Relaxed point defects in Hg3BeSe4 (I-42m)

Each is one defect in a periodic cell, named by the atoms that it adds and removes. Nearby atoms may have rearranged, and its site needn't be the most stable one. Unless it was free, the lattice is the bulk crystal's, which may come from another functional.

One interstitial Mn atom (Be8Hg24MnSe32, net moment 4.8 μB), relaxed in r2SCAN+rVV10 with the lattice free:
65
Lattice="-11.9022 -0.1081 -0.0521 -0.1082 -11.9022 -0.0521 17.743 -17.6392 11.5621" pbc="T T T"
Hg -6.034 -11.993 -0.034
Be -3.014 -8.879 -0.01
Hg -0.088 -5.928 0.018
Be -8.877 -3.016 -0.01
Hg -0.257 -12.054 0.089
Mn -5.32 -5.322 0.587
Se -7.695 -10.221 1.105
Se 1.683 -7.59 1.157
Se -4.328 -13.564 1.265
Se 1.581 -13.576 1.306
Se -1.78 -10.216 1.306
Se -4.265 -7.524 1.297
Se -7.522 -4.267 1.297
Se -1.659 -4.222 1.317
Hg 2.869 -11.754 2.735
Hg -6.046 -8.873 2.731
Hg 0.042 -8.928 2.735
Hg 3.032 -5.94 2.783
Hg -0.084 -14.877 2.924
Hg -6.033 -14.801 2.925
Hg -3.08 -11.881 2.924
Hg -2.896 -5.927 2.977
Se 1.242 -16.593 4.413
Se 4.47 -13.049 4.443
Se -4.797 -10.555 4.413
Se -1.253 -7.327 4.443
Se -4.75 -16.546 4.451
Se -1.384 -13.181 4.491
Se 1.254 -10.543 4.469
Se 4.598 -7.198 4.508
Be -0.087 -17.914 5.67
Be 5.811 -17.78 5.715
Hg 2.854 -14.833 5.668
Be -0.065 -11.862 5.736
Be 5.785 -11.775 5.722
Hg -3.036 -8.943 5.668
Hg 2.805 -20.785 5.755
Hg 8.836 -14.754 5.858
Se 10.433 -22.355 7.037
Se 7.135 -19.063 6.995
Se 4.527 -16.456 6.995
Se 10.517 -16.521 6.973
Se 1.236 -13.158 7.037
Se 7.07 -13.073 6.973
Se 4.46 -22.413 7.056
Se 1.177 -19.13 7.056
Hg 8.594 -23.572 8.52
Hg 2.773 -23.785 8.627
Hg 5.865 -20.752 8.592
Hg 2.838 -17.726 8.592
Hg 8.772 -17.697 8.601
Hg 11.921 -14.889 8.573
Hg 5.894 -14.819 8.601
Hg 11.708 -20.71 8.68
Se 9.345 -26.04 9.383
Se 4.148 -25.382 10.205
Se 4.177 -19.413 10.163
Se 7.514 -21.986 10.293
Se 13.569 -21.816 10.262
Se 10.111 -19.335 10.257
Se 7.293 -16.297 10.303
Se 13.507 -15.969 10.345
Hg 11.058 -24.327 10.467
Be 8.582 -26.803 11.301
Be 14.841 -20.544 11.531
